Relaxed structures: Fm-3m TiN(100) on P6222 CrSi2(10-10)

6 cells of TiN(100) on 2 of CrSi2(10-10), with [001] along [1-210]; the film is strained by +3.0% and −0.6% in the plane and −0.2% along its normal. The learned potential PET-MAD placed the film on the substrate, for up to three pairs of terminations. DFT then relaxed up to 6 Å on each side of the interface, with the rest of the substrate held and the rest of the film rigid, and the same atoms of each slab alone.

The strained slab of Fm-3m TiN(100) alone (36 N and 36 Ti atoms), relaxed in r2SCAN+rVV10:
72
Lattice="4.3608 0 0 0 12.6202 0 0 0 24" pbc="T T F"
N 4.313 2.067 6.713
N 2.132 4.17 6.713
N 4.313 6.274 6.713
N 2.132 8.377 6.713
N 4.313 10.48 6.713
N 2.132 12.584 6.713
Ti 2.132 2.067 6.872
Ti 4.314 4.17 6.872
Ti 2.132 6.274 6.872
Ti 4.314 8.377 6.872
Ti 2.132 10.48 6.872
Ti 4.314 12.584 6.872
N 2.133 2.067 8.839
N 4.313 4.17 8.839
N 2.133 6.274 8.839
N 4.313 8.377 8.839
N 2.133 10.481 8.839
N 4.313 12.584 8.839
Ti 4.313 2.067 8.879
Ti 2.133 4.171 8.879
Ti 4.313 6.274 8.879
Ti 2.133 8.377 8.879
Ti 4.313 10.481 8.879
Ti 2.133 12.584 8.879
Ti 2.133 2.067 10.93
Ti 4.313 4.17 10.931
Ti 2.133 6.274 10.931
Ti 4.314 8.377 10.931
Ti 2.133 10.48 10.931
Ti 4.314 12.584 10.931
N 4.313 2.067 10.976
N 2.133 4.17 10.976
N 4.313 6.274 10.976
N 2.133 8.377 10.976
N 4.313 10.48 10.976
N 2.133 12.584 10.976
N 2.135 2.067 13.04
N 4.315 4.17 13.04
N 2.135 6.274 13.04
N 4.315 8.377 13.04
N 2.135 10.48 13.04
N 4.315 12.584 13.04
Ti 4.312 2.068 13.068
Ti 2.132 4.171 13.068
Ti 4.312 6.275 13.068
Ti 2.132 8.378 13.068
Ti 4.312 10.481 13.068
Ti 2.132 12.585 13.068
Ti 2.134 2.066 15.141
Ti 4.314 4.169 15.141
Ti 2.134 6.272 15.141
Ti 4.314 8.376 15.141
Ti 2.134 10.479 15.141
Ti 4.314 12.582 15.141
N 4.316 2.065 15.162
N 2.135 4.169 15.162
N 4.316 6.272 15.162
N 2.135 8.376 15.162
N 4.316 10.479 15.162
N 2.135 12.582 15.162
Ti 4.316 2.065 17.131
Ti 2.136 4.168 17.131
Ti 4.316 6.272 17.131
Ti 2.136 8.375 17.131
Ti 4.316 10.479 17.131
Ti 2.136 12.582 17.131
N 2.137 2.067 17.302
N 4.317 4.17 17.302
N 2.137 6.274 17.302
N 4.317 8.377 17.302
N 2.137 10.48 17.302
N 4.317 12.584 17.302
